Relaxed structures: amorphous Sb36Ge22S31Se11

A learned potential made each cell by melting and quenching, and DFT then relaxed it at 0 K.

A cell of the glass, with its volume free (22 Ge, 31 S, 36 Sb and 11 Se atoms), relaxed in r2SCAN+rVV10:
100
Lattice="14.0987 0 0 0 14.0987 0 0 0 14.0987" pbc="T T T"
Ge 3.425 0.263 0.073
S 2.895 2.444 0.132
Se 10.777 7.703 0.215
S 0.145 9.046 0.274
Se 14.008 12.681 0.76
Sb 10.94 0.186 0.899
Sb 10.657 10.246 0.877
Sb 6.248 11.98 1.542
Sb 4.487 8.124 1.729
S 12.552 3.169 1.789
Ge 8.768 3.956 2.027
S 3.019 5.205 2.185
Sb 13.048 5.55 2.178
Se 4.294 13.678 2.155
Sb 6.391 2.812 2.373
Ge 10.585 2.305 2.791
Ge 0.327 8.806 2.807
S 5.501 10.082 2.881
S 6.06 6.904 3.224
Sb 0.989 1.939 3.325
Ge 1.193 4.602 3.338
S 12.657 10.279 3.273
S 1.919 10.57 3.333
Sb 9.952 5.998 3.431
S 9.467 8.504 3.703
Sb 4.865 4.856 3.822
S 9.515 13.544 4.351
Sb 7.077 13.866 4.455
S 3.168 2.078 4.584
Sb 0.453 12.355 4.579
S 7.002 2.164 4.742
Ge 11.383 9.065 4.681
Sb 3.436 9.385 5.05
Se 12.983 7.435 5.297
Sb 11.321 3.577 5.354
Se 8.399 5.315 5.422
S 4.088 11.824 5.477
Ge 13.511 2.01 5.573
Se 1.532 5.37 5.576
Se 7.095 9.809 5.924
S 12.696 14.016 6.034
Ge 2.533 3.349 6.353
S 10.75 10.383 6.373
Sb 2.474 13.664 6.452
Sb 10.277 13.787 6.694
Ge 5.576 5.324 6.949
S 1.794 9.136 6.871
Ge 0.422 10.884 6.853
Ge 5.889 11.547 6.876
S 6.763 13.596 6.9
Sb 9.423 7.054 7.077
Sb 12.049 5.873 7.18
S 0.907 2.099 7.312
S 4.399 7.393 7.316
Sb 9.876 2.443 7.573
S 4.006 3.79 7.903
Ge 12.356 10.331 7.972
Sb 6.347 8.581 8.205
S 1.336 12.437 8.28
S 5.226 10.775 8.829
S 3.876 0.692 9.234
S 6.491 5.485 9.16
Sb 12.164 2.054 9.334
S 8.99 9.972 9.281
Sb 0.218 6.509 9.387
Sb 8.916 5.592 9.509
Sb 12.156 12.568 9.495
Se 8.204 13.446 9.771
Sb 12.361 8.537 10.075
Ge 9.792 11.783 10.437
Ge 3.287 12.84 10.455
Sb 12.191 4.744 10.666
Se 7.01 2.611 10.766
Sb 2.926 9.168 10.917
Ge 4.746 1.755 10.979
S 1.434 3.522 10.994
Sb 9.428 8.209 10.961
Sb 13.846 10.864 11.134
Sb 5.526 7.61 11.348
S 1.632 7.125 11.428
Ge 8.641 0.932 11.503
S 1.264 13.59 11.503
Ge 10.664 2.356 11.632
Ge 3.313 3.386 12.185
Ge 7.573 4.83 12.439
Se 5.022 13.959 12.421
S 11.952 0.816 12.802
Sb 13.802 3.464 12.755
Sb 8.912 11.205 12.857
Ge 12.949 7.52 13.04
Sb 5.718 10.932 12.975
Sb 3.98 5.85 13.067
Ge 1.824 12.677 13.46
Sb 2.998 10.255 13.607
Ge 12.96 10.852 13.717
Se 9.41 3.941 13.82
Sb 6.646 8.386 13.927
Sb 8.354 13.874 13.935
S 0.157 5.739 14.038
S 5.999 4.799 14.092

A cell of the glass, with its volume free (22 Ge, 31 S, 36 Sb and 11 Se atoms), relaxed in r2SCAN+rVV10:
100
Lattice="14.1124 0 0 0 14.1124 0 0 0 14.1124" pbc="T T T"
S 13.548 0.432 0.05
S 0.305 11.391 0.228
Sb 0.749 8.943 0.284
S 9.762 10.089 0.318
Ge 2.681 4.171 0.54
Sb 11.601 6.674 0.682
S 9.114 6.412 0.862
Se 5.194 7.874 0.905
Sb 3.614 12.394 1.378
Sb 8.293 2.556 1.522
Ge 5.533 0.095 1.887
Sb 4.188 5.858 2.113
Sb 0.918 2.961 2.219
Se 11.293 13.044 2.206
Ge 5.978 3.8 2.279
Ge 10.04 11.022 2.338
S 4.408 2.043 2.463
Sb 11.828 2.872 2.768
Sb 13.988 11.342 3.002
Sb 0.628 5.76 3.105
S 7.954 11.179 3.095
Sb 1.621 13.625 3.061
Sb 1.668 9.014 3.226
Se 11.191 9.139 3.31
Sb 11.9 5.702 3.4
Sb 4.287 10.212 3.52
Sb 7.273 7.352 3.651
Se 6.881 0.109 3.894
Sb 9.348 2.357 4.258
S 5.902 3.855 4.597
Ge 5.139 1.531 4.975
Sb 1.506 2.449 5.01
Sb 3.361 12.496 5.136
Sb 9.511 8.484 5.215
Ge 5.4 8.387 5.261
Ge 8.261 10.884 5.338
Sb 12.739 2.046 5.357
Ge 7.425 5.362 5.408
S 9.484 4.498 5.464
Se 13.411 12.189 5.569
Sb 1.101 5.242 5.919
S 3.923 6.927 6.136
Se 9.44 12.759 6.324
Ge 1.322 11.359 6.49
Sb 0.968 8.698 6.612
Sb 12.24 9.205 6.859
Ge 6.404 9.947 6.866
S 7.044 1.816 7.145
Sb 12.81 4.353 7.212
Sb 7.085 13.413 7.226
S 3.905 3.589 7.427
S 7.124 5.704 7.611
Sb 11.184 6.691 7.839
S 4.613 10.774 7.925
Sb 4.758 5.827 8.2
S 7.996 9.64 8.41
Ge 5.272 2.193 8.512
Sb 13.387 13.402 8.485
S 4.197 0.24 8.702
S 1.383 12.073 8.66
Sb 0.605 1.907 8.762
S 10.783 1.051 8.85
Se 11.737 10.407 9.074
Se 0.89 6.144 9.506
Sb 1.539 8.786 9.478
Se 7.535 13.46 9.822
S 8.733 3.717 9.928
Ge 2.69 1.151 10.115
Ge 7.168 10.999 10.05
Sb 11.099 3.051 10.303
Ge 4.686 10.571 10.301
Sb 12.448 6.485 10.397
S 5.709 3.121 10.48
Se 5.483 8.215 10.864
Sb 13.152 9.252 10.897
S 12.974 13.046 10.94
Sb 10.266 13.767 10.873
S 14.002 2.457 11.091
Ge 3.544 3.227 11.245
Ge 2.644 5.647 11.322
S 9.354 7.008 11.308
S 8.862 10.449 11.439
Ge 8.57 4.957 11.743
S 2.141 13.734 11.693
Ge 0.08 0.456 12.073
S 10.488 1.644 12.27
S 6.543 5.464 12.591
Ge 3.938 7.437 12.719
S 2.468 9.265 12.69
Sb 4.715 12.642 12.776
Sb 7.485 7.756 12.851
Se 1.103 5.265 13.21
S 3.811 2.608 13.418
Ge 8.235 11.342 13.387
Sb 6.569 0.719 13.54
S 8.675 13.488 13.664
S 11.704 4.396 13.774
S 6.132 10.872 13.881
Ge 9.45 4.368 13.98
Ge 12.227 12.569 13.967

A cell of the glass, with its volume free (22 Ge, 31 S, 36 Sb and 11 Se atoms), relaxed in r2SCAN+rVV10:
100
Lattice="14.169 0 0 0 14.169 0 0 0 14.169" pbc="T T T"
Ge 0.362 10.803 0.238
S 14.034 0.535 0.576
Se 10.671 8.678 0.705
Ge 2.336 13.325 0.927
S 4.549 5.755 1.133
Se 8.977 5.282 1.208
Ge 11.109 6.44 1.366
Ge 12.039 0.895 1.517
S 4.295 11.914 1.724
S 9.162 11.611 1.845
S 4.541 1.344 1.973
Ge 1.014 7.51 2.005
S 11.677 3.046 2.076
Se 8.477 1.206 2.18
Sb 1.65 4.646 2.346
S 3.121 8.508 2.396
Sb 11.455 10.335 2.628
Se 0.709 11.467 2.607
Ge 2.906 10.616 2.997
Ge 9.467 13.397 3.04
S 6.767 9.994 3.145
Ge 13.374 3.949 3.277
Sb 5.389 13.614 3.294
Sb 1.731 1.701 3.386
S 11.671 13.819 3.387
Ge 12.211 6.206 3.55
Ge 8.751 4.924 3.551
Sb 5.557 3.849 3.747
Sb 13.539 8.459 3.931
Sb 9.149 2.377 4.413
S 6.903 5.805 4.454
S 10.116 6.548 4.482
Ge 8.209 10.703 4.697
Sb 2.3 6.082 4.844
S 10.233 9.756 4.766
S 13.956 2.464 4.871
Sb 5.467 8.846 4.929
S 8.522 12.911 5.054
Sb 3.031 13.954 5.136
S 6.816 2.28 5.227
Se 3.6 10.768 5.245
Sb 3.549 3.75 5.85
Sb 13.363 12.034 6.348
Sb 14.075 5.668 6.388
S 7.052 9.933 6.476
Ge 10.242 6.438 6.847
Se 10.791 4.131 6.937
S 4.29 0.738 7.114
Sb 11.765 8.588 7.4
S 8.23 6.926 7.618
S 4.085 7.691 7.603
Sb 0.794 14.099 7.587
Sb 5.132 5.377 7.68
Sb 0.74 10.128 7.82
Sb 5.938 13.207 7.788
S 7.932 0.478 7.943
Sb 12.656 1.69 7.928
Sb 0.755 3.507 8.102
Ge 0.567 7.441 8.218
Sb 7.008 2.692 8.372
Sb 9.74 10.218 8.648
Sb 11.727 12.331 8.735
Ge 9.519 3.569 8.946
Sb 3.261 10.863 8.98
Ge 2.742 7.309 9.396
S 12.81 7.546 9.412
Sb 8.1 5.749 9.782
Sb 3.508 4.826 10.052
Sb 1.549 12.955 10.153
Sb 13.695 10.884 10.309
Se 5.186 13.391 10.31
Sb 11.251 2.124 10.494
S 6.636 9.167 10.45
Ge 14.097 4.143 10.569
S 2.78 9.171 10.74
S 11.907 4.486 10.808
Se 9.039 13.365 10.782
Se 7.095 2.607 11.055
Sb 10.461 9.421 11.309
Ge 7.009 0.269 11.419
Se 0.418 2.036 11.584
Ge 8.211 7.929 11.567
Sb 5.574 5.925 11.716
Se 1.061 5.662 12.114
Sb 6.438 10.617 12.445
Ge 13.178 7.299 12.717
Sb 9.183 11.599 12.726
Ge 12.79 13.703 12.935
S 3.678 2.7 13.083
S 1.995 11.793 13.319
S 6.56 0.182 13.605
Ge 1.154 3.332 13.561
Sb 4.42 7.681 13.672
S 10.82 0.412 13.92
Ge 4.271 0.567 13.939
Sb 5.642 4.033 13.913
S 12.498 11.475 13.988
S 12.614 5.575 14.147
Sb 7.198 8.367 14.122
S 0.719 8.581 14.074

A cell of the glass, with its volume free (22 Ge, 31 S, 36 Sb and 11 Se atoms), relaxed in r2SCAN+rVV10:
100
Lattice="14.0749 0 0 0 14.0749 0 0 0 14.0749" pbc="T T T"
Se 14.023 1.132 0.007
Ge 7.12 3.381 0.02
Ge 2.026 3.785 0.009
Se 2.723 9.557 0.029
Sb 7.838 13.255 0.101
S 6.413 10.929 0.328
S 13.929 4.888 0.441
Sb 9.062 9.374 1.036
Sb 13.755 8.675 1.426
Sb 10.768 11.814 1.646
Ge 2.853 7.528 1.67
S 3.492 1.263 2.013
S 10.102 4.22 1.971
S 5.122 7.729 2.144
Ge 11.215 8.263 2.109
Sb 4.586 11.786 2.066
Ge 13.153 0.868 2.336
Se 6.581 3.516 2.341
Sb 2.593 3.517 2.688
Ge 11.344 5.895 2.832
Sb 14.047 5.938 2.766
Sb 10.507 0.491 2.851
Sb 6.951 13.317 2.88
Ge 5.504 1.484 2.999
S 0.197 13.058 2.967
Ge 5.408 9.594 3.386
Sb 0.015 2.937 3.738
Sb 8.011 9.177 3.664
Ge 10.074 11.332 4.192
Ge 1.656 0.275 4.294
S 11.528 9.21 4.311
S 1.433 8.614 4.472
Se 3.662 12.81 4.518
Sb 7.521 6.401 4.711
S 4.959 2.215 5.092
Sb 10.207 5.297 5.107
Sb 11.533 13.494 5.257
Se 4.808 9.415 5.704
Sb 0.415 10.519 5.675
S 8.436 2.191 5.814
S 3.705 5.861 5.913
Ge 10.756 7.734 5.941
S 14.053 5.926 6.107
Ge 1.932 7.136 6.11
Sb 3.112 11.249 6.452
Se 6.708 13.133 6.451
Ge 6.469 1.451 6.573
S 0.905 13.797 6.595
Sb 8.281 8.386 6.728
Ge 9.929 0.888 6.946
Sb 2.185 1.74 6.908
Se 11.782 2.387 7.203
S 6.465 4.693 7.274
Ge 12.705 7.322 7.37
Ge 8.726 4.714 7.76
Sb 9.25 11.767 7.767
S 2.105 8.127 8.105
Ge 0.083 9.207 8.052
Ge 4.503 5.72 8.223
S 11.176 10.326 8.397
S 3.663 0.687 8.642
S 0.54 2.655 8.646
Sb 5.357 12.326 8.57
S 5.394 7.905 8.805
Sb 5.535 2.4 8.904
Se 9.038 7.012 8.945
S 7.298 10.65 8.898
Sb 1.159 5.072 8.95
Ge 11.267 3.573 9.197
Sb 9.584 14.059 9.526
Sb 12.469 5.94 9.623
S 9.075 3.42 9.691
Sb 1.146 12.317 9.818
Ge 7 7.362 10.201
Se 13.019 13.684 10.169
Sb 6.812 0.141 10.264
Sb 11.277 9.499 10.731
Sb 0.112 9.798 10.738
Sb 0.238 1.748 11.071
S 12.042 2.715 11.172
S 4.822 10.744 11.24
S 1.853 4.618 11.298
Ge 7.169 11.08 11.261
S 6.467 5.542 11.376
S 7.832 8.819 11.697
S 2.275 13.391 11.687
S 10.382 11.413 11.9
Sb 2.284 6.985 12.121
Se 10.161 5.651 12.637
Ge 11.881 13.072 12.622
Sb 5.429 0.224 12.857
S 5.301 2.646 12.976
Sb 13.616 7.061 13.143
Sb 5.085 9.164 13.098
S 13.51 11.51 13.205
Se 8.882 1.868 13.463
Sb 7.713 5.972 13.484
Sb 10.997 3.516 13.89
S 3.382 5.834 14.044
Sb 1.284 12.907 13.975

A cell of the glass, with its volume free (22 Ge, 31 S, 36 Sb and 11 Se atoms), relaxed in r2SCAN+rVV10:
100
Lattice="14.1979 0 0 0 14.1979 0 0 0 14.1979" pbc="T T T"
S 4.137 12.752 0.02
Ge 13.874 9.15 0.267
S 9.947 13.839 0.523
S 13.319 5.653 0.717
Se 6.669 10.548 0.695
Ge 2.582 10.544 0.901
S 11.888 9.103 1.227
S 13.424 0.319 1.331
Sb 0.534 2.46 1.258
Se 8.044 2.913 1.361
S 2.637 1.198 1.501
Ge 4.016 3.112 1.455
S 1.329 8.256 1.513
S 5.802 5.989 1.555
S 2.362 4.843 1.698
Sb 8.654 9.422 2.028
Ge 8.869 0.816 2.152
Sb 5.007 8.211 2.333
S 6.928 13.966 2.331
Sb 9.306 5.846 3.018
Ge 13.305 5.973 2.954
Ge 12.409 8.253 3.304
S 9.314 11.342 3.405
S 12.911 12.048 3.397
Sb 1.148 12.467 3.401
Sb 11.488 4.114 3.581
S 0.339 2.663 3.729
Ge 5.446 5.317 3.73
S 7.023 8.617 3.712
S 10.304 1.142 3.765
Ge 7.382 12.388 3.881
Se 4.493 3.192 3.953
Sb 1.383 4.892 3.987
S 10.292 7.904 4.112
S 3.933 6.997 4.214
Sb 5.08 11.15 4.548
Ge 13.034 10.218 4.705
Sb 1.458 10.133 5.155
Sb 7.551 5.557 5.32
Sb 4.276 13.802 5.561
Ge 10.377 13.946 5.672
Se 7.935 13.55 5.881
Sb 1.402 13.951 5.877
Sb 7.337 2.783 6.175
Ge 11.277 4.613 6.203
S 13.761 7.166 6.317
Sb 11.185 10.464 6.583
Sb 9.916 6.845 7.007
Sb 2.852 7.719 6.986
Sb 6.435 10.628 7.046
Sb 10.055 2.347 7.071
Ge 13.49 4.756 7.319
Sb 3.466 2.381 7.513
Sb 2.039 4.926 7.47
Sb 5.691 7.797 7.581
Sb 1.361 11.6 7.632
S 13.61 2.428 7.751
Sb 12.304 8.156 7.974
Sb 4.701 12.731 8.237
Ge 12.886 11.644 8.266
Sb 5.73 3.845 8.521
S 12.534 13.844 8.552
S 6.697 14.191 8.62
S 8.919 5.785 9.082
S 9.37 9.294 9.352
Se 2.074 8.174 9.464
Se 12.85 5.406 9.57
Sb 2.12 2.126 10.049
Sb 10.144 2.456 9.95
S 9.379 12.676 10.001
Sb 13.076 2.838 10.104
Ge 11.082 14.163 10.237
Sb 6.657 1.726 10.295
Sb 4.644 8.026 10.255
Sb 1.933 5.042 10.381
S 12.578 10.737 10.375
Ge 4.535 5.368 10.607
Ge 9.168 7.417 10.58
Ge 10.36 10.81 10.712
S 2.748 12.648 11.117
S 6.162 11.282 11.259
Ge 1.176 10.236 11.774
Sb 4.237 1.789 11.918
Se 7.289 7.785 12.008
S 8.144 4.353 12.109
Se 12.516 13.687 12.132
Se 10.826 6.948 12.209
Ge 4.223 11.562 12.322
Se 14.007 8.134 12.374
S 9.752 10.485 12.826
S 3.326 9.56 12.947
Sb 4.837 4.305 13.017
Sb 7.787 12.018 13.038
Ge 2.505 14.117 13.144
Sb 8.862 2.285 13.156
Se 11.372 2.988 13.597
Sb 8.714 6.243 13.576
S 0.477 11.245 14.042
Ge 11.829 0.701 14.051
Ge 1.231 6.307 14.112

A cell of the glass, with its volume free (22 Ge, 31 S, 36 Sb and 11 Se atoms), relaxed in r2SCAN+rVV10:
100
Lattice="14.0082 0 0 0 14.0082 0 0 0 14.0082" pbc="T T T"
Ge 0.192 0.26 0.044
Ge 10.121 6.457 0.069
S 9.314 10.789 0.137
S 9.208 4.389 0.372
S 8.648 0.109 0.519
Se 2.254 1.367 0.853
Sb 3.192 5.938 0.916
Ge 1.69 8.139 0.984
S 13.585 7.286 1.076
Sb 5.981 6.869 1.176
Sb 11.668 0.619 1.386
Sb 5.87 2.956 1.477
Sb 6.461 0.145 1.711
S 9.678 7.903 1.72
Sb 5.122 9.5 1.775
Sb 12.861 11.08 1.769
S 1.327 11.685 1.983
Ge 8.28 3.705 2.445
S 0.959 3.876 2.872
Se 11.758 5.123 2.989
Sb 13.582 1.952 3.306
S 12.31 12.888 3.309
Sb 9.818 1.711 3.449
Sb 9.143 11.5 3.421
Ge 10.03 6.609 3.535
Sb 1.919 9.097 3.483
S 2.164 6.568 3.619
Ge 6.819 10.178 3.719
Sb 13.04 9.043 3.845
Se 3.84 0.428 3.885
Sb 4.234 3.026 3.921
Ge 7.911 13.847 3.993
Se 8.079 5.413 4.102
Ge 0.136 5.467 4.323
Sb 1.36 0 4.588
S 6.397 2.687 5.043
S 10.182 8.066 5.215
Sb 11.721 2.992 5.286
Sb 4.955 11.359 5.318
Sb 7.786 8.66 5.733
Sb 12.804 11.143 5.833
Sb 4.684 6.88 5.996
Sb 9.144 11.175 6.297
Se 1.363 11.46 6.33
S 12.177 0.7 6.424
S 0.783 7.859 6.471
Sb 6.954 13.103 6.501
Se 1.928 1.497 6.632
Sb 2.078 5.802 6.861
Ge 6.406 3.344 7.172
Se 8.761 2.882 7.408
Sb 4.563 9.347 7.485
Ge 13.82 1.464 7.692
Ge 1.863 9.506 7.66
Ge 11.95 6.674 7.967
S 13.488 3.607 8.15
Se 5.224 1.576 8.415
Sb 5.625 5.621 8.43
S 7.974 6.381 8.405
Ge 12.407 10.258 8.363
S 10.878 8.638 8.645
S 11.174 12.202 8.76
Ge 8.89 4.488 9.156
Se 6.299 12.17 9.287
Se 2.163 6.314 9.4
S 0.204 0.083 9.451
Sb 3.179 2.77 9.625
Sb 3.731 12.103 9.617
S 10.907 1.608 9.732
Ge 13.899 7.201 9.662
Sb 7.085 9.618 9.696
S 10.85 5.287 9.859
Sb 0.514 9.826 9.963
Ge 12.092 13.701 10.077
Sb 7.305 1.154 10.164
Ge 12.473 3.519 10.309
S 9.082 10.72 10.736
S 7.717 3.594 10.842
Sb 3.41 0.291 11.424
Sb 4.895 9.501 11.536
S 13.68 6.039 11.688
S 5.773 0.861 12.052
Sb 9.906 1.305 12.124
Sb 4.152 3.754 12.166
Se 8.813 7.324 12.225
S 11.469 13.344 12.217
S 3.357 6.156 12.326
Sb 5.875 6.867 12.308
S 13.815 1.899 12.419
S 12.045 9.24 12.396
Ge 9.803 9.496 12.43
S 0.751 12.597 12.537
Ge 8.043 12.317 12.868
S 1.98 9.356 13.109
Ge 12.424 7.147 13.179
Sb 11.761 3.125 13.51
Sb 1.552 3.507 13.575
Ge 5.849 10.968 13.612
Ge 2.083 11.449 13.887
S 4.072 12.444 13.915
